Relaxed surfaces of MgSbPd6 (Fm-3m)

Miller indices refer to the conventional cell with roughly a = 7.9 Å. A slab's termination, or an adsorbate's site, needn't be the most stable one. Unless it was free, the lattice is the bulk crystal's, which may come from another functional.

A (111) slab (3 Mg, 18 Pd and 3 Sb atoms), relaxed in r2SCAN with the first 8 atoms held:
24
Lattice="5.6148 0 0 -2.8074 4.8625 0 0 0 25.7811" pbc="T T F"
Pd 0 1.621 11.744
Sb 2.807 1.621 11.744
Pd -1.404 4.052 11.744
Pd 1.404 4.052 11.744
Pd 1.404 0.81 14.037
Pd 4.211 0.81 14.037
Mg 0 3.242 14.037
Pd 2.807 3.242 14.037
Pd 1.401 0.809 7.169
Pd 4.213 0.809 7.169
Pd 2.807 3.244 7.169
Sb 0 3.242 7.269
Mg 0 0 9.422
Pd 2.807 0.009 9.452
Pd 1.411 2.427 9.452
Pd 4.203 2.427 9.452
Pd 2.807 0.008 16.314
Pd 1.411 2.427 16.314
Pd 4.204 2.427 16.314
Sb 0 0 16.386
Pd 0 1.622 18.585
Mg 2.807 1.621 18.647
Pd -1.402 4.051 18.585
Pd 1.402 4.051 18.585

A (100) slab (3 Mg, 18 Pd and 3 Sb atoms), relaxed in r2SCAN with the first 8 atoms held:
24
Lattice="5.6148 0 0 0 5.6148 0 0 0 24.2456" pbc="T T F"
Sb 0 0 11.13
Pd 2.807 0 11.13
Pd 0 2.807 11.13
Mg 2.807 2.807 11.13
Pd 1.404 1.404 13.115
Pd 4.211 1.404 13.115
Pd 1.404 4.211 13.115
Pd 4.211 4.211 13.115
Mg 0 0 7.224
Pd 2.807 0 7.158
Pd 0 2.807 7.158
Sb 2.807 2.807 7.269
Pd 1.398 1.398 9.13
Pd 4.217 1.398 9.13
Pd 1.398 4.217 9.13
Pd 4.217 4.217 9.13
Mg 0 0 15.138
Pd 2.807 0 15.073
Pd 0 2.807 15.073
Sb 2.807 2.807 15.213
Pd 1.391 1.391 17.023
Pd 4.224 1.391 17.023
Pd 1.391 4.224 17.023
Pd 4.224 4.224 17.023

A (331) slab (6 Mg, 36 Pd and 6 Sb atoms), relaxed in r2SCAN with the first 16 atoms held:
48
Lattice="5.6148 0 0 2.8074 12.2371 0 0 0 24.3392" pbc="T T F"
Pd 1.404 2.898 10.803
Pd 4.211 2.898 10.803
Pd 2.807 9.017 10.803
Mg 5.615 9.017 10.803
Pd 2.807 5.152 11.714
Sb 5.615 5.152 11.714
Pd 4.211 11.271 11.714
Pd 7.018 11.271 11.714
Pd 2.807 1.288 12.625
Mg 5.615 1.288 12.625
Pd 4.211 7.407 12.625
Pd 7.018 7.407 12.625
Pd 1.404 3.542 13.536
Pd 4.211 3.542 13.536
Sb 2.807 9.661 13.536
Pd 5.615 9.661 13.536
Pd 2.807 0.029 7.306
Mg 5.615 0.074 7.28
Pd 4.209 6.156 7.286
Pd 7.021 6.156 7.286
Pd 1.398 2.264 8.096
Pd 4.217 2.264 8.096
Pd 5.615 8.391 8.098
Sb 2.807 8.299 8.179
Mg 2.807 4.5 8.916
Pd 4.192 10.582 8.928
Pd 7.037 10.582 8.928
Pd 5.615 4.477 8.956
Pd 5.615 0.619 9.91
Sb 2.807 0.668 9.866
Pd 4.221 6.741 9.931
Pd 7.009 6.741 9.931
Pd 5.615 5.792 14.393
Pd 4.208 11.913 14.411
Pd 7.021 11.913 14.411
Mg 2.807 5.782 14.459
Pd 5.615 1.965 15.345
Sb 2.807 1.875 15.388
Pd 4.221 8.064 15.407
Pd 7.008 8.064 15.407
Pd 1.417 4.159 16.232
Pd 4.198 4.159 16.232
Pd 2.807 10.281 16.2
Mg 5.615 10.318 16.287
Pd 1.407 0.276 17.046
Pd 4.208 0.276 17.046
Sb 5.615 6.349 16.965
Pd 2.807 6.409 17.096

A (110) slab (4 Mg, 24 Pd and 4 Sb atoms), relaxed in r2SCAN with the first 16 atoms held:
32
Lattice="5.6148 0 0 0 7.9405 0 0 0 24.1459" pbc="T T F"
Pd 1.404 1.985 9.967
Pd 4.211 1.985 9.967
Pd 1.404 5.955 9.967
Pd 4.211 5.955 9.967
Pd 0 0 11.371
Sb 2.807 0 11.371
Pd 0 3.97 11.371
Mg 2.807 3.97 11.371
Pd 1.404 1.985 12.775
Pd 4.211 1.985 12.775
Pd 1.404 5.955 12.775
Pd 4.211 5.955 12.775
Mg 0 0 14.178
Pd 2.807 0 14.178
Sb 0 3.97 14.178
Pd 2.807 3.97 14.178
Pd 1.398 1.993 7.269
Pd 4.217 1.993 7.269
Pd 1.398 5.947 7.269
Pd 4.217 5.947 7.269
Mg 0 0 8.479
Sb 0 3.97 8.493
Pd 2.807 0 8.566
Pd 2.807 3.97 8.578
Pd 1.414 1.978 15.641
Pd 4.201 1.978 15.641
Pd 1.414 5.962 15.641
Pd 4.201 5.962 15.641
Sb 2.807 0 16.817
Pd 0 0 16.934
Pd 0 3.97 16.856
Mg 2.807 3.97 16.881
